Relaxed surfaces of SrCaC2O6 (Pmc21)

Miller indices refer to the conventional cell with roughly a = 5.0 Å, b = 8.2 Å, c = 5.8 Å. A slab's termination, or an adsorbate's site, needn't be the most stable one. Unless it was free, the lattice is the bulk crystal's, which may come from another functional.

A (010) slab (8 C, 4 Ca, 24 O and 4 Sr atoms), relaxed in r2SCAN+rVV10 with the first 16 atoms held:
40
Lattice="5.0162 0 0 0 5.8038 0 0 0 30.3723" pbc="T T F"
O 1.122 3.375 12.631
O 3.895 3.375 12.631
C 0 0.515 12.998
C 0 3.417 13.27
O 1.122 0.473 13.637
O 3.895 0.473 13.637
O 0 3.573 14.54
Ca 2.508 4.402 14.477
Sr 0 1.404 15.832
O 2.508 2.397 15.862
O 1.404 5.247 16.596
O 3.612 5.247 16.596
C 2.508 2.387 17.148
C 2.508 5.289 17.252
O 1.404 2.345 17.804
O 3.612 2.345 17.804
O 2.508 2.2 7.701
Sr 0 1.358 7.867
O 1.388 5.269 8.486
O 3.628 5.269 8.486
C 2.508 2.338 8.969
C 2.508 5.287 9.108
O 1.404 2.364 9.641
O 3.612 2.364 9.641
O 2.508 5.288 10.41
Sr 0 4.319 10.45
O 0 0.685 11.729
Ca 2.508 1.494 11.783
O 2.508 5.283 18.541
Sr 0 4.304 18.58
O 0 0.703 19.831
Ca 2.508 1.491 19.905
O 1.117 3.339 20.791
O 3.9 3.339 20.791
C 0 0.509 21.107
C 0 3.41 21.46
O 1.13 0.43 21.713
O 3.886 0.43 21.713
Ca 2.508 4.497 22.263
O 0 3.642 22.701

A (103) slab (24 C, 12 Ca, 72 O and 12 Sr atoms), relaxed in r2SCAN+rVV10 with the first 46 atoms held:
120
Lattice="8.1324 0 0 0 16.1291 0 0 0 26.9728" pbc="T T F"
Sr 1.368 0.539 11.68
C 0.052 13.974 11.694
O 1.338 13.971 11.703
Ca 2.723 8.569 11.77
C 3.93 11.264 11.753
O 2.66 11.207 11.899
O 4.569 12.325 12.117
O 7.529 15.02 12.053
O 3.564 4.508 12.213
O 0.604 7.235 12.16
O 6.794 8.246 12.606
C 8.08 8.25 12.597
Sr 6.765 10.944 12.582
Ca 5.409 2.844 12.672
C 4.203 5.539 12.655
O 5.472 5.483 12.801
O 3.564 6.601 13.02
O 0.604 9.295 12.955
O 7.529 1.51 13.063
O 4.569 14.912 13.115
C 0.052 2.525 13.499
O 1.338 2.522 13.508
Sr 1.368 5.219 13.485
Ca 2.723 13.249 13.575
C 3.93 15.944 13.558
O 2.66 15.888 13.704
O 4.569 0.876 13.922
O 7.529 3.571 13.858
O 3.564 9.188 14.018
O 0.604 11.915 13.965
O 6.794 12.927 14.411
C 8.08 12.93 14.402
Sr 6.765 15.624 14.387
Ca 5.409 7.525 14.477
C 4.203 10.219 14.46
O 5.472 10.163 14.606
O 3.564 11.281 14.825
O 0.604 13.976 14.76
O 4.569 3.464 14.92
O 7.529 6.19 14.868
C 0.052 7.206 15.304
O 1.338 7.202 15.313
Sr 1.368 9.9 15.29
Ca 2.723 1.8 15.38
C 3.93 4.495 15.363
O 2.66 4.439 15.509
O 4.572 0.685 7.859
C 3.931 1.763 8.216
O 2.654 1.743 8.289
O 0.7 13.99 8.489
Ca 2.737 15.449 8.48
O 4.596 2.799 8.595
O 3.537 11.211 8.694
C 8.119 14.96 8.926
Sr 6.717 1.474 9.05
C 4.222 12.252 9.025
O 6.853 14.959 9.022
O 3.616 13.394 9.219
Ca 5.392 9.727 9.344
O 5.466 12.152 9.268
O 0.627 16.057 9.273
O 7.426 8.295 9.386
O 4.668 5.584 9.594
C 0.014 9.265 9.827
Sr 1.344 11.953 9.846
C 3.899 6.569 9.911
O 1.275 9.261 9.933
Ca 2.929 3.901 9.984
O 2.659 6.392 10.078
O 4.443 7.744 10.157
O 7.494 10.362 10.163
O 0.624 2.562 10.262
O 3.576 15.912 10.561
O 6.808 3.548 10.737
C 8.1 3.57 10.717
Sr 6.779 6.287 10.75
Ca 5.463 14.197 10.785
C 4.221 0.839 10.94
O 5.491 0.795 11.039
O 0.608 4.618 11.084
O 3.578 1.899 11.283
O 7.538 12.948 11.27
O 4.578 10.206 11.398
O 7.529 8.261 15.631
O 4.56 5.565 15.704
O 0.611 0.487 15.756
O 3.556 13.822 15.965
C 8.101 1.527 16.131
O 6.817 1.566 16.071
Sr 6.766 4.271 16.25
Ca 5.436 12.104 16.227
C 4.147 14.9 16.344
O 5.426 14.952 16.399
O 0.626 2.57 16.497
O 3.466 15.932 16.731
O 4.654 8.045 16.844
O 7.541 10.799 16.769
Ca 2.714 6.464 17.127
C 8.118 11.922 17.121
O 1.248 12.03 17.06
O 2.727 9.053 17.214
C 3.989 9.133 17.192
Sr 1.186 14.589 17.193
O 7.355 12.906 17.435
O 4.665 10.178 17.517
O 3.484 2.359 17.732
Ca 5.498 0.919 17.821
O 0.641 5.146 17.757
Sr 6.787 8.784 17.888
O 6.88 6.298 17.973
O 5.397 3.393 18.081
C 4.13 3.458 18.085
C 0.018 6.246 18.075
O 3.453 4.484 18.436
O 0.718 7.275 18.392
O 7.337 15.692 18.452
Sr 1.344 3.026 18.779
O 1.177 0.496 18.938
C 8.023 0.553 18.899
O 7.403 1.65 19.206

A (111) slab (12 C, 6 Ca, 36 O and 6 Sr atoms), relaxed in r2SCAN+rVV10 with the first 26 atoms held:
60
Lattice="7.6712 0 0 3.2801 8.9743 0 0 0 26.26" pbc="T T F"
C 1.25 0.992 11.132
O 4.371 5.973 11.139
O 3.788 3.83 11.218
O 0.497 0.056 11.587
O 1.258 2.155 11.682
C 3.67 5.024 11.663
O 4.136 1.054 12.303
O 6.733 7.901 12.269
O 6.567 4.26 12.434
O 2.905 5.255 12.677
C 3.446 0.095 12.808
Sr 6.538 1.654 12.826
Ca 8.251 6.092 12.872
Sr 4.342 7.347 13.388
Ca 2.775 2.855 13.456
C 5.865 4.468 13.498
O 9.612 8.132 13.512
O 2.692 0.348 13.817
O 5.1 3.542 13.971
O 5.983 5.576 14.127
O 8.762 4.368 14.578
C 8.922 8.362 14.571
O 8.179 2.225 14.658
O 8.168 7.425 15.026
O 5.649 0.55 15.121
C 8.061 3.419 15.102
O 7.562 7.337 7.794
O 6.774 5.226 7.924
C 6.735 6.468 8.183
O 6.57 0.511 9.07
O 5.781 6.864 9.058
C 6.307 1.755 9.232
O 2.331 5.722 9.181
O 5.081 2.17 9.282
O 7.247 2.617 9.432
Sr 1.921 3.262 9.447
Ca 3.686 7.704 9.573
Sr 7.499 8.74 9.786
Ca 5.959 4.55 9.946
O 1.927 0.777 10.057
C 9.176 6.021 10.108
O 8.315 5.154 10.544
O 9.245 7.161 10.703
O 3.43 6.364 15.716
O 4.236 8.429 15.768
O 7.312 3.624 16.132
C 3.415 7.538 16.239
Ca 5.05 4.623 16.366
Sr 6.631 8.812 16.509
Ca 7.47 1.23 16.681
O 2.811 3.89 16.798
Sr 8.877 5.703 16.812
O 4.209 2.196 17.01
C 2.999 2.645 17.033
O 10.231 7.883 17.123
O 2 1.846 17.208
O 6.556 6.338 17.176
C 5.611 6.644 18.103
O 4.779 5.723 18.363
O 5.6 7.825 18.535

A (113) slab (24 C, 12 Ca, 72 O and 12 Sr atoms), relaxed in r2SCAN+rVV10 with the first 44 atoms held:
120
Lattice="9.555 0 0 1.6547 14.0617 0 0 0 26.1704" pbc="T T F"
O 5.671 4.918 11.224
O 7.91 9.615 11.297
O 3.3 2.859 11.422
O 2.906 12.294 11.381
C 5.649 6.071 11.792
C 7.865 10.772 11.868
O 4.511 6.63 12
O 6.744 6.682 12.08
Sr 5.452 9.05 12.063
Ca 10.209 8.998 12.146
O 6.732 11.354 12.085
O 8.946 11.315 12.285
O 7.099 0.315 12.381
O 9.332 0.409 12.367
Ca 1.001 2.627 12.445
Sr 5.757 2.655 12.352
O 1.844 5.009 12.396
O 9.186 4.884 12.557
C 8.194 0.934 12.651
C 0.711 5.555 12.69
O 3.037 8.807 12.986
O 8.172 2.121 13.143
O 5.277 13.503 13.059
O 10.221 6.748 13.184
C 3.577 0.599 13.63
C 3.016 9.959 13.555
O 2.444 1.181 13.847
O 1.878 10.519 13.762
O 4.11 10.57 13.842
Sr 2.819 12.939 13.825
Ca 7.575 12.887 13.908
O 4.657 1.142 14.047
O 4.466 4.204 14.143
O 6.699 4.298 14.129
Sr 3.124 6.544 14.114
Ca 7.922 6.516 14.207
O 8.765 8.898 14.158
O 6.552 8.773 14.319
C 5.56 4.823 14.413
C 7.633 9.444 14.452
O 9.959 12.696 14.749
O 0.988 3.33 14.821
O 5.539 6.01 14.905
O 7.588 10.636 14.946
O 3.75 1.674 7.84
O 3.164 11.122 7.845
C 3.104 12.317 8.264
C 3.69 2.862 8.37
O 1.97 12.938 8.393
O 2.552 3.434 8.534
Sr 1.336 1.157 8.552
O 4.17 12.986 8.598
O 4.762 3.396 8.83
O 4.499 6.622 8.778
O 6.768 6.728 8.767
Ca 5.786 1.252 8.924
Sr 3.259 9.03 8.926
O 8.739 11.176 8.91
C 5.603 7.194 9.025
O 6.53 11.078 9.112
C 7.607 11.755 9.115
O 8.279 1.099 9.195
Ca 7.761 9.009 9.159
O 7.578 13.024 9.438
O 0.921 5.707 9.637
O 5.566 8.403 9.561
C 8.312 2.188 9.89
C 0.937 6.914 10.037
O 9.38 7.594 10.144
O 7.188 2.729 10.226
O 9.417 2.756 10.187
Ca 3.312 5.035 10.191
Sr 8.064 5.178 10.301
O 2.033 7.475 10.402
Sr 10.075 12.796 10.416
O 1.836 10.478 10.629
Ca 5.299 12.722 10.594
O 4.064 10.548 10.698
O 2.236 1.001 10.832
O 4.455 1.057 10.767
C 2.922 11.102 10.925
C 3.321 1.652 10.987
C 0.917 4.501 15.316
C 9.906 13.868 15.256
O 7.101 0.351 15.466
O 9.326 0.475 15.486
O 9.323 5.077 15.484
Sr 8.031 2.815 15.673
O 1.973 5.102 15.721
Ca 3.289 2.787 15.801
Ca 5.328 10.321 15.864
O 4.078 8.095 16.025
O 1.851 8.103 16.122
Sr 10.098 10.531 16.143
O 3.893 12.699 16.067
O 6.117 12.697 16.076
C 2.971 8.721 16.294
C 4.985 13.281 16.343
O 7.88 7.132 16.617
O 5.594 2.518 16.747
O 3.022 9.935 16.652
O 3.325 0.369 16.94
C 5.586 3.765 17.132
O 4.457 4.365 17.237
Ca 10.084 6.482 17.177
C 7.868 8.324 17.202
O 6.69 4.383 17.303
Sr 5.565 6.601 17.25
O 6.739 8.911 17.343
Sr 5.829 0.205 17.546
Ca 0.841 0.499 17.524
O 8.982 8.762 17.619
O 1.948 2.651 17.7
O 8.852 12.197 17.69
O 1.526 12.361 17.73
O 9.311 2.616 17.762
C 0.842 3.302 17.926
C 9.923 12.855 17.978
O 0.822 4.528 18.265
O 8.183 0.01 18.419
